Relaxed structures from a DFT study of these cases:
- MoCl5 adsorbed on a full inhibitor layer of acetic acid (bound by AcOH + OH* → C2H3O2* + H2O; 5.6 per nm²) on Cu2O(100) with 5.6 bridging OH per nm² (a model of copper's native oxide)
- the reaction [C2H3O2]* + MoCl5 → Cl* + [C2H3O2]MoCl4* at a full inhibitor layer of acetic acid (bound by AcOH + OH* → C2H3O2* + H2O; 5.6 per nm²) on Cu2O(100) with 5.6 bridging OH per nm² (a model of copper's native oxide)
- MoCl5 adsorbed on a full inhibitor layer of acetic acid (bound by AcOH + OH* → C2H3O2* + H2O; 5.6 per nm²), less one molecule per cell, on Cu2O(100) with 5.6 bridging OH per nm² (a model of copper's native oxide)
- the reaction [C2H3O2]* + MoCl5 → Cl* + [C2H3O2]MoCl4* at a full inhibitor layer of acetic acid (bound by AcOH + OH* → C2H3O2* + H2O; 5.6 per nm²), less one molecule per cell, on Cu2O(100) with 5.6 bridging OH per nm² (a model of copper's native oxide)
- the reaction O-H* + MoCl5 → O-MoCl4* + HCl at a full inhibitor layer of acetic acid (bound by AcOH + OH* → C2H3O2* + H2O; 5.6 per nm²), less one molecule per cell, on Cu2O(100) with 5.6 bridging OH per nm² (a model of copper's native oxide)

They can include metastable forms and reference structures, such as a clean host or a free molecule. Learned potentials proposed many of the starting structures, and made any amorphous part.

A slab (C14Cl5Cu64H30MoO47, net moment 1 μB), relaxed in r2SCAN+rVV10 with the first 56 atoms held:
161
Lattice="11.9648 0 0 0 11.9648 0 0 0 27.5" pbc="T T F"
H 2.984 0.804 6.008
H 8.967 0.816 6.012
H 5.975 3.802 6.002
H 11.955 3.81 6.005
H 2.991 6.791 6.003
H 8.97 6.787 6
H 5.982 9.79 6.003
H 11.963 9.783 6.015
O 5.976 2.989 6.521
O 11.957 2.994 6.521
O 2.989 5.976 6.522
O 8.971 5.975 6.521
O 5.98 8.975 6.521
O 11.962 8.967 6.53
O 2.984 11.954 6.526
O 8.966 11.963 6.525
Cu 1.565 0.014 7.71
Cu 4.402 0.014 7.711
Cu 7.549 0.019 7.711
Cu 10.384 0.017 7.71
Cu 1.411 3.013 7.706
Cu 4.558 3.011 7.706
Cu 7.394 3.013 7.707
Cu 10.54 3.014 7.707
Cu 1.57 6.001 7.706
Cu 4.406 5.999 7.708
Cu 7.552 5.999 7.706
Cu 10.388 6.001 7.708
Cu 1.416 8.988 7.714
Cu 4.563 8.997 7.706
Cu 7.397 8.995 7.708
Cu 10.542 8.988 7.713
O 5.975 0.001 8.656
O 2.984 2.989 8.651
O 8.967 2.991 8.653
O 5.98 5.982 8.652
O 11.962 5.983 8.652
O 2.992 8.972 8.655
O 8.968 8.971 8.656
O 11.957 11.963 8.655
Cu 2.983 1.487 9.713
Cu 5.978 1.505 9.71
Cu 8.969 1.488 9.714
Cu 11.959 1.503 9.708
Cu 2.985 4.491 9.708
Cu 5.98 4.481 9.716
Cu 8.97 4.493 9.71
Cu 11.96 4.482 9.714
Cu 2.989 7.469 9.715
Cu 5.978 7.486 9.708
Cu 8.969 7.469 9.718
Cu 11.961 7.485 9.71
Cu 2.986 10.476 9.71
Cu 5.977 10.463 9.717
Cu 8.969 10.476 9.71
Cu 11.958 10.46 9.715
O 5.95 2.992 10.793
O 11.791 2.992 10.752
O 3.064 5.979 10.771
O 8.861 5.977 10.777
O 0 8.974 10.799
O 5.923 8.964 10.803
O 3.015 11.962 10.813
O 9.14 11.959 10.805
Cu 1.523 6.062 11.745
Cu 7.599 0.003 11.788
Cu 1.328 2.933 11.768
Cu 4.401 2.939 11.79
Cu 10.397 6.056 11.755
Cu 7.408 2.837 11.895
Cu 10.346 2.88 11.861
Cu 4.529 5.879 11.866
Cu 7.421 5.875 11.901
Cu 4.455 9.017 11.919
Cu 7.397 9.021 11.892
Cu 10.463 9.042 11.868
Cu 1.468 9.096 11.914
Cu 4.545 11.91 11.851
Cu 1.569 11.963 11.95
Cu 10.568 11.951 11.987
O 11.942 6.197 12.706
O 6.109 0.009 12.835
O 2.836 2.852 12.752
O 8.93 9.068 12.896
O 8.893 2.713 12.951
O 5.969 5.802 12.991
O 2.963 9.195 12.983
O 0.109 11.932 13.065
Cu 2.753 4.508 13.605
Cu 0.01 4.585 13.591
Cu 9.128 4.384 13.685
Cu 9.105 7.458 13.759
Cu 11.944 7.675 13.799
Cu 5.566 1.457 13.855
Cu 5.386 4.248 13.929
Cu 5.548 7.392 13.867
Cu 2.846 7.593 13.89
Cu 11.908 10.284 13.886
Cu 6.489 10.576 13.973
Cu 0.171 1.537 14.069
Cu 3.558 10.587 14.059
Cu 2.722 1.655 14.185
Cu 9.203 10.342 14.221
Cu 9.515 1.542 14.278
O 4.571 2.742 14.757
O 9.246 5.902 14.789
O 2.746 5.978 14.802
O 0.161 3.239 14.891
O 11.761 8.908 15.2
O 5.071 8.324 15.414
Cl 7.496 1.903 15.616
O 6.842 9.678 15.556
O 10.564 0.888 15.698
H 4.71 2.775 15.724
O 4.123 11.384 15.651
O 2.412 0.845 15.84
Cl 6.161 5.18 15.973
O 9.567 10.868 15.953
C 0.106 3.852 16.082
O 11.891 5.063 16.1
C 2.864 5.522 16.064
C 9.138 5.716 16.073
C 5.916 8.995 16.083
O 1.729 9.64 16.065
C 0.706 8.992 16.184
C 3.281 0.07 16.341
O 2.801 4.327 16.264
H 9.605 7.764 16.446
C 10.309 11.799 16.362
O 9.026 4.551 16.505
H 2.992 7.55 16.812
C 9.134 6.916 16.942
H 0.769 2.088 17.084
C 3.093 6.522 17.147
H 0.188 7.198 17.209
H 8.089 7.16 17.154
C 0.24 3.013 17.298
Mo 7.354 3.588 17.433
C 0.304 8.263 17.427
H 4.111 6.363 17.51
H 0.078 11.504 17.531
C 5.811 8.957 17.574
H 11.195 2.789 17.656
C 10.972 11.654 17.696
H 11.298 8.634 17.754
C 3.297 11.859 17.825
H 9.605 6.685 17.895
H 6.019 7.943 17.929
H 4.783 9.188 17.855
Cl 5.326 2.587 17.986
H 2.416 6.297 17.97
H 6.498 9.664 18.03
H 2.77 10.926 18.043
H 0.761 3.587 18.061
H 1.043 8.412 18.209
H 10.557 10.811 18.241
H 4.322 11.769 18.177
H 10.848 0.604 18.272
H 2.799 0.722 18.323
Cl 8.74 2.26 18.752
Cl 7.213 5.197 19.109

A slab (C14Cu64H30O47), relaxed in r2SCAN+rVV10 with the first 56 atoms held:
155
Lattice="11.9648 0 0 0 11.9648 0 0 0 25" pbc="T T F"
H 2.984 0.804 6.008
H 8.967 0.816 6.012
H 5.975 3.802 6.002
H 11.955 3.81 6.005
H 2.991 6.791 6.003
H 8.97 6.787 6
H 5.982 9.79 6.003
H 11.963 9.783 6.015
O 5.976 2.989 6.521
O 11.957 2.994 6.521
O 2.989 5.976 6.522
O 8.971 5.975 6.521
O 5.98 8.975 6.521
O 11.962 8.967 6.53
O 2.984 11.954 6.526
O 8.966 11.963 6.525
Cu 1.565 0.014 7.71
Cu 4.402 0.014 7.711
Cu 7.549 0.019 7.712
Cu 10.384 0.017 7.71
Cu 1.411 3.013 7.706
Cu 4.558 3.011 7.706
Cu 7.394 3.013 7.707
Cu 10.54 3.014 7.707
Cu 1.57 6.001 7.707
Cu 4.406 5.999 7.708
Cu 7.552 5.999 7.706
Cu 10.388 6.001 7.708
Cu 1.416 8.988 7.714
Cu 4.563 8.997 7.707
Cu 7.397 8.995 7.708
Cu 10.542 8.988 7.713
O 5.975 0.001 8.656
O 2.984 2.989 8.651
O 8.967 2.991 8.653
O 5.98 5.982 8.652
O 11.962 5.983 8.652
O 2.992 8.972 8.655
O 8.968 8.971 8.656
O 11.957 11.963 8.655
Cu 2.983 1.487 9.713
Cu 5.978 1.505 9.71
Cu 8.969 1.488 9.714
Cu 11.959 1.503 9.708
Cu 2.985 4.491 9.708
Cu 5.98 4.481 9.716
Cu 8.97 4.493 9.71
Cu 11.96 4.482 9.714
Cu 2.989 7.469 9.715
Cu 5.978 7.486 9.708
Cu 8.969 7.469 9.718
Cu 11.961 7.485 9.71
Cu 2.986 10.476 9.71
Cu 5.977 10.463 9.717
Cu 8.969 10.476 9.71
Cu 11.958 10.46 9.715
O 0.042 2.994 10.778
O 5.948 2.998 10.775
O 2.988 5.975 10.791
O 8.933 5.979 10.788
O 0.008 8.971 10.795
O 6.028 8.97 10.789
O 3.008 11.958 10.799
O 8.915 11.956 10.808
Cu 10.424 0.019 11.85
Cu 7.455 2.93 11.818
Cu 10.51 2.94 11.826
Cu 7.434 0.032 11.905
Cu 4.484 0.05 11.9
Cu 1.506 2.976 11.878
Cu 4.484 2.988 11.877
Cu 1.494 5.999 11.855
Cu 4.471 6.026 11.869
Cu 7.444 6.02 11.861
Cu 10.423 6.002 11.85
Cu 4.573 8.949 11.899
Cu 1.514 8.957 11.851
Cu 10.505 9.069 11.893
Cu 1.501 11.962 11.856
Cu 7.452 9.029 11.954
O 8.984 2.82 12.817
O 11.936 0.045 12.883
O 2.995 2.917 12.941
O 11.935 6.069 12.879
O 5.959 6.17 12.923
O 3.033 8.9 12.891
O 9.006 9.065 12.948
O 5.958 0.1 12.979
Cu 5.955 10.216 13.61
Cu 8.935 4.438 13.69
Cu 0.021 4.488 13.804
Cu 5.959 4.554 13.809
Cu 0.078 10.448 13.831
Cu 2.91 1.391 13.935
Cu 0.022 1.547 13.932
Cu 6.039 1.677 13.897
Cu 2.905 4.477 13.877
Cu 3.003 7.411 13.942
Cu 8.995 7.473 13.868
Cu 0.071 7.562 13.919
Cu 2.82 10.426 13.88
Cu 6.127 7.679 14.035
Cu 9.155 1.511 14.098
Cu 8.509 10.249 14.254
O 8.939 5.903 14.859
O 0.09 3.058 15
O 5.98 3.144 14.994
O 2.956 5.927 15.03
O 0.18 9.026 15.035
O 2.736 11.881 15.027
O 5.299 10.24 15.446
H 6.765 3.301 15.548
O 9.383 0.872 15.798
O 6.211 8.238 15.831
O 8.188 10.94 15.922
C 8.542 5.615 16.103
C 5.711 9.341 16.223
C 11.727 3.401 16.255
C 2.977 5.671 16.349
C 11.731 9.298 16.284
O 8.085 4.519 16.368
C 2.877 11.706 16.351
C 8.806 11.915 16.439
O 11.385 4.539 16.504
O 11.231 10.371 16.546
H 2.962 1.863 16.743
H 8.796 7.68 16.687
H 4.496 1.021 16.781
O 2.724 4.564 16.767
H 3.049 7.783 16.789
H 11.892 1.327 16.854
H 0.058 7.229 16.864
O 2.589 10.651 16.873
C 3.441 0.934 17.061
C 8.77 6.682 17.124
C 3.401 6.833 17.194
H 4.494 6.861 17.18
C 11.889 2.328 17.285
C 0.055 8.232 17.293
H 9.737 6.461 17.583
H 1.051 8.448 17.688
C 5.595 9.582 17.698
H 0.876 2.513 17.789
C 8.859 0.039 17.934
H 8 6.625 17.89
H 6.036 10.552 17.927
H 11.093 2.419 18.021
H 4.536 9.642 17.956
H 3.359 0.811 18.138
H 11.31 8.301 18.114
H 9.908 0.021 18.232
H 3.063 6.695 18.218
H 8.431 0.989 18.258
H 6.084 8.798 18.27
H 8.336 11.171 18.397

A slab (C14Cu64H30O47), relaxed in r2SCAN+rVV10 with the first 56 atoms held:
155
Lattice="11.9648 0 0 0 11.9648 0 0 0 25" pbc="T T F"
H 2.984 0.804 6.008
H 8.967 0.816 6.012
H 5.975 3.802 6.002
H 11.955 3.81 6.005
H 2.991 6.791 6.003
H 8.97 6.787 6
H 5.982 9.79 6.003
H 11.963 9.783 6.015
O 5.976 2.989 6.521
O 11.957 2.994 6.521
O 2.989 5.976 6.522
O 8.971 5.975 6.521
O 5.98 8.975 6.521
O 11.962 8.967 6.53
O 2.984 11.954 6.526
O 8.966 11.963 6.525
Cu 1.565 0.014 7.71
Cu 4.402 0.014 7.711
Cu 7.549 0.019 7.712
Cu 10.384 0.017 7.71
Cu 1.411 3.013 7.706
Cu 4.558 3.011 7.706
Cu 7.394 3.013 7.707
Cu 10.54 3.014 7.707
Cu 1.57 6.001 7.707
Cu 4.406 5.999 7.708
Cu 7.552 5.999 7.706
Cu 10.388 6.001 7.708
Cu 1.416 8.988 7.714
Cu 4.563 8.997 7.707
Cu 7.397 8.995 7.708
Cu 10.542 8.988 7.713
O 5.975 0.001 8.656
O 2.984 2.989 8.651
O 8.967 2.991 8.653
O 5.98 5.982 8.652
O 11.962 5.983 8.652
O 2.992 8.972 8.655
O 8.968 8.971 8.656
O 11.957 11.963 8.655
Cu 2.983 1.487 9.713
Cu 5.978 1.505 9.71
Cu 8.969 1.488 9.714
Cu 11.959 1.503 9.708
Cu 2.985 4.491 9.708
Cu 5.98 4.481 9.716
Cu 8.97 4.493 9.71
Cu 11.96 4.482 9.714
Cu 2.989 7.469 9.715
Cu 5.978 7.486 9.708
Cu 8.969 7.469 9.718
Cu 11.961 7.485 9.71
Cu 2.986 10.476 9.71
Cu 5.977 10.463 9.717
Cu 8.969 10.476 9.71
Cu 11.958 10.46 9.715
O 0.009 2.993 10.788
O 5.982 2.993 10.786
O 2.957 5.979 10.781
O 9.026 5.973 10.779
O 6.011 8.974 10.805
O 11.936 8.971 10.8
O 2.965 11.96 10.8
O 8.908 11.96 10.788
Cu 7.484 2.909 11.847
Cu 4.48 2.965 11.846
Cu 4.476 6.008 11.806
Cu 7.52 5.981 11.815
Cu 1.472 0.012 11.867
Cu 7.457 0.006 11.921
Cu 10.486 2.872 11.851
Cu 1.496 2.96 11.867
Cu 1.485 6.025 11.871
Cu 10.487 6.012 11.883
Cu 4.511 9.024 11.857
Cu 7.487 8.966 11.904
Cu 10.448 8.963 11.882
Cu 1.471 9.068 11.859
Cu 10.38 11.943 11.875
Cu 4.367 0.019 11.991
O 5.999 6.051 12.819
O 11.906 0.016 12.886
O 5.93 0.116 12.945
O 8.986 2.683 12.886
O 2.995 2.852 12.905
O 2.997 9.202 12.874
O 0.006 6.087 12.953
O 8.976 8.977 12.961
Cu 8.895 10.817 13.632
Cu 8.99 4.333 13.705
Cu 3.018 4.48 13.733
Cu 2.704 1.167 13.783
Cu 5.957 4.49 13.795
Cu 11.891 4.492 13.84
Cu 8.965 7.382 13.827
Cu 2.95 7.593 13.772
Cu 11.86 1.506 13.939
Cu 6.004 1.678 13.925
Cu 5.766 7.542 13.893
Cu 0.215 10.52 13.938
Cu 0.148 7.602 13.965
Cu 3.184 10.574 14.116
Cu 8.812 1.342 14.174
Cu 6.362 10.907 14.28
O 8.937 5.826 14.844
O 2.987 6.017 14.777
O 11.783 3.024 14.978
O 5.957 3.131 15.043
O 0.305 9.067 15.075
O 5.372 8.25 15.542
O 9.529 10.635 15.478
H 6.755 3.252 15.587
O 2.396 1.107 15.686
O 8.728 0.709 15.923
O 6.531 10.13 15.938
O 3.516 11.148 15.851
C 8.47 5.584 16.067
C 2.957 6.083 16.122
C 11.715 3.313 16.287
C 5.813 9.154 16.304
C 9.171 11.534 16.281
C 2.95 0.199 16.361
H 2.546 4.002 16.419
O 8.142 4.458 16.399
C 0.213 9.277 16.394
H 8.628 7.706 16.499
H 4.238 4.443 16.574
H 11.469 7.24 16.627
O 11.807 4.466 16.655
O 2.76 7.136 16.683
H 11.954 1.237 16.817
C 3.219 4.772 16.801
O 0.418 10.382 16.855
C 8.398 6.762 16.994
H 10.395 1.975 17.212
C 11.475 2.144 17.188
C 11.823 8.081 17.223
H 7.4 6.8 17.431
C 5.411 9.073 17.745
C 9.282 11.256 17.749
H 9.107 6.594 17.806
H 0.752 7.759 17.758
H 4.37 9.401 17.792
C 2.935 0.3 17.854
H 3.085 4.879 17.874
H 11.07 8.379 17.953
H 8.773 10.315 17.964
H 10.34 11.125 17.993
H 5.432 8.044 18.097
H 2.727 1.318 18.171
H 11.816 2.38 18.193
H 2.143 11.602 18.213
H 8.851 0.095 18.34
H 3.883 11.919 18.264
H 6.027 9.723 18.362

A slab (C14Cl5Cu64H30MoO47, net moment 1 μB), relaxed in r2SCAN+rVV10 with the first 56 atoms held:
161
Lattice="11.9648 0 0 0 11.9648 0 0 0 27.5" pbc="T T F"
H 2.984 0.804 6.008
H 8.967 0.816 6.012
H 5.975 3.802 6.002
H 11.955 3.81 6.005
H 2.991 6.791 6.003
H 8.97 6.787 6
H 5.982 9.79 6.003
H 11.963 9.783 6.015
O 5.976 2.989 6.521
O 11.957 2.994 6.521
O 2.989 5.976 6.522
O 8.971 5.975 6.521
O 5.98 8.975 6.521
O 11.962 8.967 6.53
O 2.984 11.954 6.526
O 8.966 11.963 6.525
Cu 1.565 0.014 7.71
Cu 4.402 0.014 7.711
Cu 7.549 0.019 7.711
Cu 10.384 0.017 7.71
Cu 1.411 3.013 7.706
Cu 4.558 3.011 7.706
Cu 7.394 3.013 7.707
Cu 10.54 3.014 7.707
Cu 1.57 6.001 7.706
Cu 4.406 5.999 7.708
Cu 7.552 5.999 7.706
Cu 10.388 6.001 7.708
Cu 1.416 8.988 7.714
Cu 4.563 8.997 7.706
Cu 7.397 8.995 7.708
Cu 10.542 8.988 7.713
O 5.975 0.001 8.656
O 2.984 2.989 8.651
O 8.967 2.991 8.653
O 5.98 5.982 8.652
O 11.962 5.983 8.652
O 2.992 8.972 8.655
O 8.968 8.971 8.656
O 11.957 11.963 8.655
Cu 2.983 1.487 9.713
Cu 5.978 1.505 9.71
Cu 8.969 1.488 9.714
Cu 11.959 1.503 9.708
Cu 2.985 4.491 9.708
Cu 5.98 4.481 9.716
Cu 8.97 4.493 9.71
Cu 11.96 4.482 9.714
Cu 2.989 7.469 9.715
Cu 5.978 7.486 9.708
Cu 8.969 7.469 9.718
Cu 11.961 7.485 9.71
Cu 2.986 10.476 9.71
Cu 5.977 10.463 9.717
Cu 8.969 10.476 9.71
Cu 11.958 10.46 9.715
O 8.915 0.001 10.799
O 5.977 2.985 10.788
O 11.905 2.987 10.774
O 2.962 5.974 10.772
O 9.038 5.982 10.772
O 6.057 8.974 10.802
O 11.843 8.972 10.791
O 3.059 11.962 10.814
Cu 4.471 2.837 11.832
Cu 1.435 2.89 11.812
Cu 10.412 3.047 11.825
Cu 7.471 3.051 11.845
Cu 1.475 5.975 11.838
Cu 4.497 5.999 11.769
Cu 7.554 6.011 11.843
Cu 4.503 9.042 11.789
Cu 1.41 9.078 11.789
Cu 10.471 6.006 11.917
Cu 10.393 8.972 11.926
Cu 4.579 11.911 11.873
Cu 1.538 11.957 11.863
Cu 10.329 0.024 11.967
Cu 7.49 8.986 11.97
Cu 7.577 0.017 12.064
O 2.934 2.77 12.83
O 6.01 6.021 12.799
O 2.951 9.179 12.764
O 11.94 11.916 12.845
O 8.951 3.117 12.888
O 0.021 5.992 12.948
O 6.017 11.923 13.02
O 8.966 9.021 13.058
Cu 2.791 7.546 13.647
Cu 2.91 4.379 13.744
Cu 5.528 7.538 13.732
Cu 9.021 1.343 13.788
Cu 5.645 4.528 13.803
Cu 9.007 4.704 13.834
Cu 11.718 1.397 13.93
Cu 11.875 4.421 13.87
Cu 8.956 7.39 13.895
Cu 0.028 7.526 13.931
Cu 9.079 10.867 13.854
Cu 5.609 1.524 13.984
Cu 0.088 10.469 13.95
Cu 6.544 10.499 14.121
Cu 2.682 1.539 14.173
Cu 2.889 10.341 14.185
O 2.807 5.975 14.684
O 5.064 3.11 14.797
O 11.706 2.919 14.948
O 0.09 8.987 15.039
O 8.985 6.032 15.187
O 4.83 8.516 15.15
O 6.823 9.368 15.63
Cl 8.345 2.525 15.717
H 5.349 3.132 15.733
O 6.795 6.048 15.74
O 9.436 10.382 15.693
O 2.385 1.045 15.906
O 2.979 10.853 15.924
C 2.783 6.205 16.018
C 5.712 8.88 15.999
Cl 5.799 0.283 16.098
C 7.963 5.899 16.061
C 11.894 3.158 16.266
O 2.461 7.297 16.423
C 11.934 9.056 16.384
H 2.997 4.102 16.461
C 2.692 11.933 16.503
O 0.191 4.289 16.617
H 11.827 1.038 16.67
H 0.194 6.948 16.704
H 10.505 7.526 16.657
C 9.026 10.728 16.819
C 3.252 5.078 16.873
H 4.344 5.148 16.92
C 11.51 7.766 17.011
O 0.148 10.102 16.96
O 8.68 11.933 17.086
C 11.7 1.995 17.173
H 9.308 4.959 17.438
C 8.419 5.588 17.45
C 5.413 8.722 17.448
H 10.682 2.05 17.566
H 4.351 8.539 17.591
H 8.817 8.761 17.577
Mo 7.357 1.303 17.689
H 5.974 7.856 17.813
Cl 5.793 3.044 17.873
H 2.849 5.181 17.877
H 8.691 6.526 17.943
H 0.418 2.078 18.016
H 7.619 5.114 18.012
H 5.748 9.601 17.998
C 9.012 9.76 17.955
C 2.696 11.942 17.996
H 11.517 7.849 18.094
H 1.716 11.595 18.331
H 2.882 0.981 18.373
H 10 9.783 18.421
H 3.448 11.25 18.369
H 8.269 10.051 18.694
Cl 8.797 2.332 19.193
Cl 6.463 11.954 19.366

A slab (C14Cl5Cu64H30MoO47, net moment 1 μB), relaxed in r2SCAN+rVV10 with the first 56 atoms held:
161
Lattice="11.9648 0 0 0 11.9648 0 0 0 27.5" pbc="T T F"
H 2.984 0.804 6.008
H 8.967 0.816 6.012
H 5.975 3.802 6.002
H 11.955 3.81 6.005
H 2.991 6.791 6.003
H 8.97 6.787 6
H 5.982 9.79 6.003
H 11.963 9.783 6.015
O 5.976 2.989 6.521
O 11.957 2.994 6.521
O 2.989 5.976 6.522
O 8.971 5.975 6.521
O 5.98 8.975 6.521
O 11.962 8.967 6.53
O 2.984 11.954 6.526
O 8.966 11.963 6.525
Cu 1.565 0.014 7.71
Cu 4.402 0.014 7.711
Cu 7.549 0.019 7.711
Cu 10.384 0.017 7.71
Cu 1.411 3.013 7.706
Cu 4.558 3.011 7.706
Cu 7.394 3.013 7.707
Cu 10.54 3.014 7.707
Cu 1.57 6.001 7.706
Cu 4.406 5.999 7.708
Cu 7.552 5.999 7.706
Cu 10.388 6.001 7.708
Cu 1.416 8.988 7.714
Cu 4.563 8.997 7.706
Cu 7.397 8.995 7.708
Cu 10.542 8.988 7.713
O 5.975 0.001 8.656
O 2.984 2.989 8.651
O 8.967 2.991 8.653
O 5.98 5.982 8.652
O 11.962 5.983 8.652
O 2.992 8.972 8.655
O 8.968 8.971 8.656
O 11.957 11.963 8.655
Cu 2.983 1.487 9.713
Cu 5.978 1.505 9.71
Cu 8.969 1.488 9.714
Cu 11.959 1.503 9.708
Cu 2.985 4.491 9.708
Cu 5.98 4.481 9.716
Cu 8.97 4.493 9.71
Cu 11.96 4.482 9.714
Cu 2.989 7.469 9.715
Cu 5.978 7.486 9.708
Cu 8.969 7.469 9.718
Cu 11.961 7.485 9.71
Cu 2.986 10.476 9.71
Cu 5.977 10.463 9.717
Cu 8.969 10.476 9.71
Cu 11.958 10.46 9.715
O 8.953 0 10.81
O 6.043 2.989 10.798
O 11.863 2.992 10.782
O 2.953 5.975 10.771
O 9.035 5.978 10.771
O 5.949 8.971 10.791
O 11.909 8.969 10.783
O 3.052 11.963 10.812
Cu 1.416 2.925 11.797
Cu 4.511 2.892 11.813
Cu 1.462 6.01 11.829
Cu 4.493 5.975 11.758
Cu 7.556 5.988 11.842
Cu 10.423 8.992 11.848
Cu 1.425 9.123 11.84
Cu 1.552 0.022 11.877
Cu 4.529 0.015 11.923
Cu 10.437 0.026 11.899
Cu 7.501 0.057 11.945
Cu 7.508 2.982 11.914
Cu 10.408 2.995 11.899
Cu 10.463 6.007 11.917
Cu 7.417 9.012 11.883
Cu 4.455 9.059 11.86
O 2.949 2.825 12.776
O 6.008 6.002 12.785
O 0.021 0.023 12.898
O 0.011 6.063 12.943
O 8.934 9.003 12.907
O 2.928 9.248 12.86
O 6.01 0.062 13.013
O 8.967 3.005 13.019
Cu 2.882 4.421 13.706
Cu 2.742 7.594 13.682
Cu 5.641 4.531 13.826
Cu 9.013 4.698 13.845
Cu 9.021 7.386 13.78
Cu 5.463 7.459 13.779
Cu 11.934 4.485 13.86
Cu 11.953 10.477 13.925
Cu 9.143 10.575 13.851
Cu 11.952 1.498 13.974
Cu 5.605 1.588 14.031
Cu 11.916 7.561 13.984
Cu 6.431 10.49 13.977
Cu 2.791 1.56 14.118
Cu 9.149 1.523 14.17
Cu 3.094 10.47 14.216
O 2.733 5.995 14.675
O 5.036 3.158 14.87
O 11.897 3.019 15.003
O 9.048 6.113 15.14
O 11.827 9.034 15.084
O 9.361 11.88 15.194
O 4.796 8.363 15.261
O 6.745 9.409 15.48
O 6.852 6.172 15.669
H 5.342 3.19 15.794
O 2.57 1.121 15.889
Cl 8.341 3.138 15.948
O 3.371 11 15.937
C 8.021 6.15 16.016
C 2.662 6.217 16.005
C 5.684 8.913 15.979
Cl 6.248 0.542 16.174
C 11.932 3.383 16.302
H 9.365 9.543 16.271
H 2.878 4.108 16.429
O 2.343 7.314 16.403
C 0.048 9.252 16.403
C 2.996 0.098 16.503
C 9.227 11.683 16.471
O 11.959 4.567 16.571
H 11.677 7.138 16.765
O 0.31 10.371 16.789
H 11.958 1.293 16.857
C 3.085 5.083 16.874
H 4.169 5.166 16.998
C 9.16 10.308 17.019
O 9.16 0.678 17.264
C 11.937 2.283 17.308
C 11.766 8.08 17.3
C 8.464 6.191 17.442
H 8.147 10.171 17.401
C 5.478 8.953 17.455
H 9.406 5.664 17.577
H 8.615 7.241 17.717
H 4.44 8.734 17.69
H 2.613 5.167 17.849
Mo 7.528 1.853 17.852
H 0.847 2.411 17.946
H 11.052 2.394 17.938
H 6.113 8.186 17.907
H 10.845 8.269 17.855
H 5.778 9.924 17.852
H 9.851 10.251 17.858
C 3.033 0.148 17.995
H 0.613 8.012 18.02
Cl 5.73 3.287 18.117
H 7.692 5.769 18.082
H 3.229 1.161 18.339
H 3.786 11.429 18.379
H 2.052 11.791 18.358
Cl 8.862 3.039 19.338
Cl 6.949 0.235 19.393
